Relaxed structures: P42/mnm IrO2(100) on R32 Ni3Se2(10-11)

6 cells of IrO2(100) on 5 of Ni3Se2(10-11), with [010] along [11-2-3]; the film is strained by +4.3% and −0.7% in the plane and −3.1% along its normal. The learned potential PET-MAD placed the film on the substrate, for up to three pairs of terminations. DFT then relaxed up to 6 Å on each side of the interface, with the rest of the substrate held and the rest of the film rigid, and the same atoms of each slab alone.

The interface (36 Ir, 45 Ni, 72 O and 30 Se atoms), relaxed in r2SCAN+rVV10:
183
Lattice="4.0933 8.3793 0 -8.4282 4.1897 0 0 0 38.4" pbc="T T F"
Se -7.475 5.054 6.774
Se -3.285 5.054 6.774
Se 0.904 5.054 6.774
Se -3.334 9.243 6.774
Se 0.856 9.243 6.774
Ni -4.182 2.937 7.083
Ni 0.007 2.937 7.083
Ni -4.231 7.127 7.083
Ni -0.041 7.127 7.083
Ni -4.279 11.316 7.083
Ni -1.137 0.894 7.92
Ni -5.375 5.084 7.92
Ni -1.185 5.084 7.92
Ni -5.424 9.273 7.92
Ni -1.234 9.273 7.92
Se -5.397 3.002 9.039
Se -1.207 3.002 9.039
Ni -7.453 4.16 9.014
Ni -3.263 4.16 9.014
Ni 0.927 4.16 9.014
Se -5.445 7.192 9.039
Se -1.255 7.192 9.039
Se 2.935 7.192 9.039
Ni -3.311 8.35 9.014
Ni 0.879 8.35 9.014
Ni -4.282 3.101 11.092
Ni -0.092 3.101 11.092
Se -7.413 5.226 11.063
Se -3.223 5.226 11.063
Se 0.967 5.226 11.063
Ni -4.331 7.29 11.092
Ni -0.141 7.29 11.092
Se -3.271 9.416 11.063
Se 0.919 9.416 11.063
Ni -4.379 11.48 11.092
Ni -1.097 0.988 12.134
Ni -5.335 5.178 12.134
Ni -1.145 5.178 12.134
Ni -5.384 9.367 12.134
Ni -1.194 9.367 12.134
Ni -3.312 8.303 13.141
Ni 0.955 8.372 13.143
Se -5.375 3.075 13.207
Ni -3.242 4.146 13.154
Ni -7.466 4.174 13.214
Ni 0.95 4.155 13.161
Se -5.425 7.239 13.195
Se -1.195 7.272 13.209
Se 2.997 7.251 13.226
Se -1.14 3.086 13.255
Ni -4.194 3.048 15.202
Se 1.027 5.289 15.202
Ni 0.028 7.378 15.187
Se -3.322 9.348 15.201
Se -3.195 5.181 15.272
Se -7.538 5.284 15.296
Ni -4.366 7.224 15.267
Se 1.128 9.443 15.271
Ni -0.055 3.217 15.4
Ni -4.4 11.518 15.37
Ni -1.157 9.332 16.115
Ni -5.373 5.06 16.233
Ni -1.093 5.367 16.283
Ni -5.346 9.371 16.305
Ni -1.054 1.101 16.744
Se -5.484 2.851 17.183
Se -5.559 7.082 17.309
Se -1.121 7.436 17.273
Ni -3.346 3.922 17.39
Ni -7.332 4.114 17.365
Ni 1.084 4.347 17.407
Ni -3.516 8.168 17.405
Ni 0.933 8.454 17.439
Se 3.049 7.203 17.558
Se -1.094 3.967 18.038
O -0.908 1.441 18.743
O 1.212 5.625 18.865
O -3.542 3.044 19.02
O -6.47 4.528 19.01
O -4.194 8.668 19.102
O -1.47 7.175 19.215
Ir 1.401 9.709 19.599
Ir -5.421 2.91 19.735
Ir -8.303 4.194 19.689
Ir -0.563 5.522 19.821
Ir -3.343 7.022 19.83
Ir -6.133 8.397 19.753
O -5.189 6.847 20.545
O 2.386 8.21 20.459
O -0.376 9.659 20.464
O -3.151 11.064 20.505
O 0.477 4.003 20.574
O -2.415 5.441 20.582
O -1.972 2.7 21.101
O -7.656 5.448 21.122
O 0.08 6.894 21.144
O -5.568 9.684 21.128
O -4.81 4.069 21.174
O -2.737 8.281 21.185
Ir -0.186 2.792 21.932
Ir -2.985 4.189 21.935
Ir -5.809 5.603 21.925
Ir 1.864 7.019 21.924
Ir -0.921 8.429 21.91
Ir -3.744 9.824 21.91
O -1.941 9.932 22.749
O -4.752 11.323 22.746
O -1.178 4.313 22.769
O -4.004 5.709 22.775
O -6.81 7.093 22.779
O 0.873 8.531 22.754
O -4.376 8.511 23.246
O -0.815 1.516 23.262
O -3.613 2.901 23.263
O -6.429 4.308 23.259
O 1.253 5.722 23.265
O -1.555 7.119 23.252
Ir -2.6 1.424 24.106
Ir -5.409 2.824 24.101
Ir -8.219 4.219 24.1
Ir -0.551 5.619 24.096
Ir -3.361 7.018 24.094
Ir -6.169 8.408 24.096
O 0.464 4.132 24.952
O -2.345 5.528 24.952
O -5.154 6.925 24.952
O 2.511 8.321 24.952
O -0.298 9.718 24.952
O -3.108 11.114 24.952
O -1.963 2.735 25.409
O -4.772 4.131 25.409
O -7.582 5.528 25.409
O 0.084 6.925 25.409
O -2.726 8.321 25.409
O -5.535 9.718 25.409
Ir -0.17 2.82 26.265
Ir -2.979 4.217 26.265
Ir -5.789 5.613 26.265
Ir 1.877 7.01 26.265
Ir -0.933 8.407 26.265
Ir -3.742 9.803 26.265
O -1.194 4.288 27.16
O -4.003 5.685 27.16
O -6.813 7.082 27.16
O 0.853 8.478 27.16
O -1.957 9.875 27.16
O -4.766 11.271 27.16
O -0.816 1.484 27.544
O -3.625 2.881 27.544
O -6.435 4.277 27.544
O 1.231 5.674 27.544
O -1.579 7.07 27.544
O -4.388 8.467 27.544
Ir -2.595 1.422 28.441
Ir -5.404 2.819 28.441
Ir -8.213 4.216 28.441
Ir -0.548 5.612 28.441
Ir -3.357 7.009 28.441
Ir -6.167 8.405 28.441
O 0.505 4.199 29.393
O -2.305 5.596 29.393
O -5.114 6.993 29.393
O 2.551 8.389 29.393
O -0.258 9.786 29.393
O -3.068 11.182 29.393
O -1.951 2.735 29.723
O -4.76 4.131 29.723
O -7.57 5.528 29.723
O 0.096 6.924 29.723
O -2.713 8.321 29.723
O -5.523 9.717 29.723
Ir -0.146 2.845 30.591
Ir -2.955 4.241 30.591
Ir -5.764 5.638 30.591
Ir 1.901 7.034 30.591
Ir -0.908 8.431 30.591
Ir -3.718 9.827 30.591
O -1.329 3.992 31.622
O -4.138 5.388 31.622
O -6.948 6.785 31.622
O 0.718 8.182 31.622
O -2.092 9.578 31.622
O -4.901 10.975 31.622

The strained slab of P42/mnm IrO2(100) alone (36 Ir and 72 O atoms), relaxed in r2SCAN+rVV10:
108
Lattice="4.0933 8.3793 0 -8.4282 4.1897 0 0 0 25.92" pbc="T T F"
O -0.852 1.301 6.614
O -3.662 2.697 6.615
O -6.471 4.094 6.615
O 1.194 5.491 6.614
O -1.615 6.887 6.615
O -4.425 8.284 6.615
Ir -2.549 1.407 7.566
Ir -5.359 2.804 7.566
Ir -8.168 4.2 7.566
Ir -0.503 5.597 7.566
Ir -3.312 6.993 7.566
Ir -6.121 8.39 7.566
O 0.503 4.094 8.405
O -2.306 5.491 8.405
O -5.116 6.887 8.405
O 2.55 8.284 8.405
O -0.259 9.681 8.405
O -3.069 11.077 8.405
O -1.877 2.802 8.732
O -4.687 4.198 8.732
O -7.496 5.595 8.732
O 0.169 6.992 8.732
O -2.64 8.388 8.732
O -5.45 9.785 8.732
Ir -0.132 2.793 9.704
Ir -2.941 4.189 9.704
Ir -5.751 5.586 9.704
Ir 1.915 6.982 9.704
Ir -0.895 8.379 9.704
Ir -3.704 9.775 9.704
O -1.167 4.239 10.604
O -3.977 5.635 10.604
O -6.786 7.032 10.604
O 0.879 8.428 10.604
O -1.93 9.825 10.604
O -4.74 11.222 10.604
O -0.788 1.442 10.979
O -3.597 2.838 10.979
O -6.407 4.235 10.979
O 1.259 5.632 10.979
O -1.55 7.028 10.979
O -4.36 8.425 10.979
Ir -2.567 1.382 11.874
Ir -5.376 2.779 11.874
Ir -8.185 4.175 11.874
Ir -0.52 5.572 11.874
Ir -3.329 6.968 11.874
Ir -6.139 8.365 11.874
O 0.498 4.091 12.728
O -2.311 5.488 12.728
O -5.121 6.884 12.728
O 2.545 8.281 12.728
O -0.265 9.677 12.728
O -3.074 11.074 12.728
O -1.929 2.695 13.185
O -4.738 4.091 13.185
O -7.548 5.488 13.185
O 0.118 6.884 13.185
O -2.692 8.281 13.185
O -5.501 9.677 13.185
Ir -0.136 2.78 14.041
Ir -2.946 4.176 14.041
Ir -5.755 5.573 14.041
Ir 1.91 6.97 14.041
Ir -0.899 8.366 14.041
Ir -3.708 9.763 14.041
O -1.16 4.248 14.936
O -3.969 5.645 14.936
O -6.779 7.041 14.936
O 0.887 8.438 14.936
O -1.923 9.834 14.936
O -4.732 11.231 14.936
O -0.782 1.444 15.32
O -3.592 2.84 15.32
O -6.401 4.237 15.32
O 1.265 5.633 15.32
O -1.545 7.03 15.32
O -4.354 8.427 15.32
Ir -2.561 1.382 16.217
Ir -5.37 2.779 16.217
Ir -8.18 4.175 16.217
Ir -0.514 5.572 16.217
Ir -3.323 6.968 16.217
Ir -6.133 8.365 16.217
O 0.538 4.159 17.169
O -2.271 5.556 17.169
O -5.08 6.952 17.169
O 2.585 8.349 17.169
O -0.224 9.745 17.169
O -3.034 11.142 17.169
O -1.917 2.694 17.499
O -4.726 4.091 17.499
O -7.536 5.487 17.499
O 0.13 6.884 17.499
O -2.68 8.28 17.499
O -5.489 9.677 17.499
Ir -0.112 2.804 18.367
Ir -2.921 4.201 18.367
Ir -5.731 5.597 18.367
Ir 1.935 6.994 18.367
Ir -0.875 8.39 18.367
Ir -3.684 9.787 18.367
O -1.295 3.951 19.398
O -4.104 5.348 19.398
O -6.914 6.745 19.398
O 0.752 8.141 19.398
O -2.058 9.538 19.398
O -4.867 10.934 19.398
